Relaxed structures from a DFT study of the aqueous equilibrium [Fe(H2O)6]³⁺ ⇌ [Fe(OH)(H2O)5]²⁺ + H⁺

They can include metastable forms and fragments. Learned potentials proposed many of the starting structures.

A dissolved species (1 Fe, 12 H and 6 O atoms, charge +3, sextet), relaxed in B3LYP-D4 in a continuum of water:
19
pbc="F F F"
Fe -0.062 -0.018 0.064
O -1.431 0.188 -1.424
O -0.997 -1.717 0.681
O 0.87 1.679 -0.566
O -1.273 1.081 1.272
O 1.292 -0.212 1.565
O 1.138 -1.137 -1.138
H -1.156 0.074 -2.351
H -2.065 0.928 -1.391
H -1.597 -2.172 0.064
H -0.484 -2.399 1.151
H 0.709 1.995 -1.473
H 1.815 1.809 -0.37
H -0.987 1.969 1.551
H -1.698 0.653 2.036
H 1.295 0.43 2.298
H 2.219 -0.424 1.352
H 0.835 -2.017 -1.424
H 1.578 -0.712 -1.897

A dissolved species (1 Fe, 14 H and 7 O atoms, charge +3, sextet), relaxed in B3LYP-D4 in a continuum of water:
22
pbc="F F F"
Fe 0.048 0.067 0.057
O -0.127 1.776 -1.063
O -1.706 0.884 1.007
O -1.595 -0.635 -1.157
O 0.88 -1.11 -1.564
O 2.115 0.593 0.02
O 0.019 -1.785 0.935
O 0.616 0.649 2.028
H -0.897 1.863 -1.652
H 0.648 2.111 -1.547
H -2.323 1.338 0.405
H -2.243 0.229 1.489
H -1.329 -1.388 -1.712
H -2.401 -0.909 -0.688
H 1.678 -1.618 -1.334
H 1.107 -0.6 -2.362
H 2.548 0.648 -0.849
H 2.356 1.405 0.5
H -0.441 -2.51 0.476
H -0.193 -1.858 1.882
H -0.102 0.701 2.683
H 1.341 0.15 2.445

A dissolved species (1 Fe, 12 H and 6 O atoms, charge +3, sextet), relaxed in B3LYP-D4 in a continuum of water:
19
pbc="F F F"
Fe 0.083 0.018 0.03
O -1.554 1.133 -0.431
O 0.668 0.089 -1.919
O -0.968 -1.691 -0.304
O 1.719 -1.104 0.471
O 1.164 1.707 0.372
O -0.487 -0.022 1.98
H 0.936 0.945 -2.299
H -1.29 -0.51 2.237
H 2.166 -1.584 -0.249
H 0.706 2.534 0.606
H -0.496 -2.504 -0.56
H -2.327 1.118 0.163
H -0.458 0.8 2.502
H 0.144 -0.381 -2.592
H -1.885 1.145 -1.347
H -1.792 -1.651 -0.822
H 1.698 -1.691 1.249
H 1.972 1.651 0.914

A dissolved species with 12 outer waters (1 Fe, 36 H and 18 O atoms, charge +3, sextet), relaxed in B3LYP-D4 in a continuum of water:
55
pbc="F F F"
Fe -0.373 -0.17 0.197
O -1.764 0.144 -1.258
O -1.458 -1.747 0.853
O 0.645 1.517 -0.396
O -1.44 0.971 1.515
O 1.074 -0.489 1.621
O 0.67 -1.373 -1.052
H -1.373 0.197 -2.174
H -2.285 0.994 -1.137
H -2.034 -2.326 0.285
H -1.159 -2.222 1.667
H 0.248 2.063 -1.135
H 1.622 1.416 -0.592
H -1.036 1.854 1.71
H -1.65 0.534 2.397
H 1.203 0.235 2.314
H 1.977 -0.726 1.278
H 0.201 -2.183 -1.425
H 1.178 -0.962 -1.805
O 3.545 -1.025 0.68
H 3.63 -1.866 0.202
H 4.242 -1.043 1.356
O -0.578 0.557 -3.637
H -0.914 0.264 -4.497
H 0.362 0.266 -3.582
O -0.492 2.942 -2.335
H -0.012 3.683 -2.735
H -0.543 2.234 -3.02
O -2.963 -3.263 -0.746
H -3.692 -2.79 -1.181
H -3.364 -4.059 -0.36
O 3.199 1.12 -0.99
H 3.854 1.83 -0.915
H 3.487 0.396 -0.384
O -0.303 -2.386 3.174
H 0.475 -1.911 2.816
H 0.023 -3.202 3.582
O -2.922 2.525 -1.092
H -2.933 2.849 -0.178
H -2.125 2.932 -1.501
O 1.443 1.399 3.403
H 0.963 1.203 4.222
H 0.973 2.165 3.002
O -1.961 -0.252 3.792
H -1.666 0.246 4.57
H -1.385 -1.049 3.759
O -0.557 -3.434 -2.111
H -0.135 -4.284 -1.912
H -1.445 -3.48 -1.69
O 1.999 -0.187 -3.051
H 2.586 -0.742 -3.587
H 2.58 0.369 -2.48
O 0.072 3.183 1.82
H 0.458 2.956 0.951
H -0.146 4.128 1.794

A dissolved species with 12 outer waters (1 Fe, 36 H and 18 O atoms, charge +3, sextet), relaxed in B3LYP-D4 in a continuum of water:
55
pbc="F F F"
Fe -0.501 -0.032 0.09
O -1.894 0.393 -1.296
O -1.504 -1.711 0.634
O 0.59 1.666 -0.424
O -1.655 1.058 1.411
O 0.812 -0.375 1.593
O 0.548 -1.094 -1.273
H -1.721 0.359 -2.274
H -2.562 1.115 -1.102
H -2.078 -2.119 -0.079
H -0.981 -2.441 1.061
H 0.456 1.958 -1.369
H 1.575 1.523 -0.324
H -1.268 1.955 1.584
H -1.744 0.632 2.315
H 0.876 0.289 2.336
H 1.73 -0.712 1.394
H 0.976 -1.944 -0.971
H 1.211 -0.611 -1.861
O -0.149 3.273 1.74
H -0.382 4.213 1.698
H 0.253 3.039 0.877
O 0.398 2.246 -3.029
H -0.314 1.739 -3.48
H 0.414 3.128 -3.429
O -3.644 2.218 -0.554
H -3.472 3.121 -0.866
H -3.375 2.222 0.381
O 2.289 0.2 -2.778
H 2.827 0.558 -2.038
H 1.737 0.967 -3.047
O -1.436 0.407 -3.935
H -2.208 0.575 -4.5
H -0.998 -0.371 -4.317
O 0.798 1.426 3.552
H 0.568 2.246 3.058
H 1.598 1.623 4.063
O 3.212 1.123 -0.328
H 3.368 0.282 0.162
H 3.901 1.744 -0.046
O 3.216 -1.316 0.927
H 3.801 -1.627 1.634
H 2.892 -2.119 0.452
O -0.034 -3.695 1.728
H 0.327 -3.486 2.605
H -0.495 -4.543 1.836
O 1.759 -3.256 -0.3
H 1.159 -3.576 0.415
H 1.986 -4.026 -0.844
O -1.653 0.131 3.895
H -0.753 0.497 4.032
H -1.549 -0.831 3.965
O -3.069 -2.678 -1.275
H -3.157 -1.955 -1.918
H -2.679 -3.409 -1.781

A dissolved species with 12 outer waters (1 Fe, 36 H and 18 O atoms, charge +3, sextet), relaxed in B3LYP-D4 in a continuum of water:
55
pbc="F F F"
Fe 0.034 -0.135 0.696
O -1.262 -0.101 -0.855
O -0.834 -1.833 1.368
O 1.076 1.495 -0.029
O -1.196 1.075 1.755
O 1.239 -0.155 2.348
O 1.381 -1.302 -0.365
H -0.984 -0.477 -1.753
H -1.765 0.743 -1.021
H -1.365 -2.368 0.721
H -0.258 -2.479 1.886
H 0.543 2.304 -0.27
H 1.67 1.284 -0.794
H -0.885 1.997 1.988
H -2.166 1.134 1.547
H 1.569 0.741 2.669
H 2.003 -0.782 2.297
H 0.992 -2.101 -0.83
H 1.906 -0.791 -1.039
O 0.716 -3.539 2.633
H 1.611 -3.17 2.457
H 0.61 -3.512 3.596
O 2.954 -2.154 1.805
H 3.919 -2.242 1.841
H 2.713 -2.012 0.867
O -0.617 -1.137 -3.157
H -0.205 -1.975 -2.858
H 0.09 -0.638 -3.623
O 2.592 0.437 -1.978
H 3.554 0.54 -2.034
H 2.245 0.449 -2.905
O -2.161 -3.381 -0.399
H -2.864 -2.957 -0.917
H -2.562 -4.183 -0.025
O 1.397 0.352 -4.419
H 1.112 1.201 -4.794
H 1.867 -0.098 -5.14
O -0.442 3.635 -0.5
H -1.298 3.242 -0.803
H -0.196 4.311 -1.148
O -0.29 3.525 2.206
H -0.346 3.808 1.261
H -0.821 4.153 2.719
O 0.27 -3.312 -1.667
H -0.596 -3.512 -1.24
H 0.722 -4.159 -1.801
O 1.935 2.233 3.211
H 2.753 2.576 2.82
H 1.215 2.804 2.854
O -2.647 2.179 -1.127
H -3.218 2.308 -1.9
H -3.243 2.028 -0.357
O -3.821 1.389 1.209
H -4.278 1.972 1.837
H -4.367 0.588 1.156
